Relaxed crystal structures

Cu2HgSiTe2S2 (C2), relaxed in r2SCAN:
{"group": "C2", "cell": {"a": 12.298, "b": 5.821, "c": 5.791, "beta": 115.97}, "sites": [["Cu", "4c", 0.2494, 0, 0.3027], ["Hg", "2a", 0, 0.5035, 0], ["Si", "2b", 0, 0.0501, 0.5], ["Te", "4c", 0.1414, 0.7935, 0.8601], ["S", "4c", 0.126, 0.239, 0.4027]]}

PbCu2SiS4 (P3221), relaxed in r2SCAN:
{"group": "P3_221", "cell": {"a": 6.053, "c": 15.109}, "sites": [["Pb", "3a", 0.4672, 0, "2/3"], ["Cu", "6c", 0.0887, 0.4313, 0.5772], ["Si", "3b", 0.2782, 0, "1/6"], ["S", "6c", 0.0278, 0.5075, 0.9445], ["S", "6c", 0.0964, 0.7706, 0.5018]]}

CsSiTe3 (Cc), relaxed in r2SCAN:
{"group": "Cc", "cell": {"a": 8.552, "b": 14.15, "c": 13.59, "beta": 100.6}, "sites": [["Cs", "4a", 0, 0.091, 0], ["Cs", "4a", 0.0927, 0.2488, 0.2739], ["Si", "4a", 0.0916, 0.4245, 0.7199], ["Si", "4a", 0.4537, 0.0547, 0.4753], ["Te", "4a", 0.1492, 0.2708, 0.8123], ["Te", "4a", 0.2313, 0.3685, 0.0019], ["Te", "4a", 0.2614, 0.1526, 0.5402], ["Te", "4a", 0.3285, 0.4747, 0.2213], ["Te", "4a", 0.3635, 0.0032, 0.2916], ["Te", "4a", 0.4809, 0.1158, 0.0391]]}
